Relaxed crystal structures

SrCd2Sb2 (P-3m1), relaxed in r2SCAN:
{"group": "P-3m1", "cell": {"a": 4.75, "c": 7.877}, "sites": [["Sr", "1a", 0, 0, 0], ["Cd", "2d", "1/3", "2/3", 0.6313], ["Sb", "2d", "1/3", "2/3", 0.2517]]}

Tl2SrSb2Se5 (R3m), relaxed in r2SCAN:
{"group": "R3m", "cell": {"a": 4.232, "c": 57.783}, "sites": [["Sr", "3a", 0, 0, 0], ["Se", "3a", 0, 0, 0.7021], ["Sb", "3a", 0, 0, 0.3989], ["Se", "3a", 0, 0, 0.0913], ["Tl", "3a", 0, 0, 0.8028], ["Se", "3a", 0, 0, 0.5025], ["Sb", "3a", 0, 0, 0.1988], ["Se", "3a", 0, 0, 0.891], ["Tl", "3a", 0, 0, 0.6032], ["Se", "3a", 0, 0, 0.3036]]}

NaSr2SbO (P4/mmm), relaxed in r2SCAN:
{"group": "P4/mmm", "cell": {"a": 5.081, "c": 4.774}, "sites": [["O", "1a", 0, 0, 0], ["Na", "1b", 0, 0, 0.5], ["Sr", "2f", 0, 0.5, 0], ["Sb", "1d", 0.5, 0.5, 0.5]]}

LiSr2SbO (P4/mmm), relaxed in r2SCAN:
{"group": "P4/mmm", "cell": {"a": 5.1, "c": 4.487}, "sites": [["O", "1a", 0, 0, 0], ["Li", "1b", 0, 0, 0.5], ["Sr", "2f", 0, 0.5, 0], ["Sb", "1d", 0.5, 0.5, 0.5]]}

NaSr2SbO (Pmma), relaxed in r2SCAN:
{"group": "Pmma", "cell": {"a": 7.074, "b": 5.024, "c": 7.027}, "sites": [["Na", "2a", 0, 0, 0], ["Sr", "2c", 0, 0, 0.5], ["Sr", "2f", 0.25, 0.5, 0.215], ["O", "2e", 0.25, 0, 0.2528], ["Sb", "2f", 0.25, 0.5, 0.7364]]}

NaSr2SbO (Cmcm), relaxed in r2SCAN:
{"group": "Cmcm", "cell": {"a": 7.227, "b": 11.909, "c": 5.96}, "sites": [["O", "4a", 0, 0, 0], ["Na", "4c", 0, 0.8474, 0.25], ["Sr", "8g", 0.2314, 0.0851, 0.25], ["Sb", "4c", 0, 0.3392, 0.25]]}
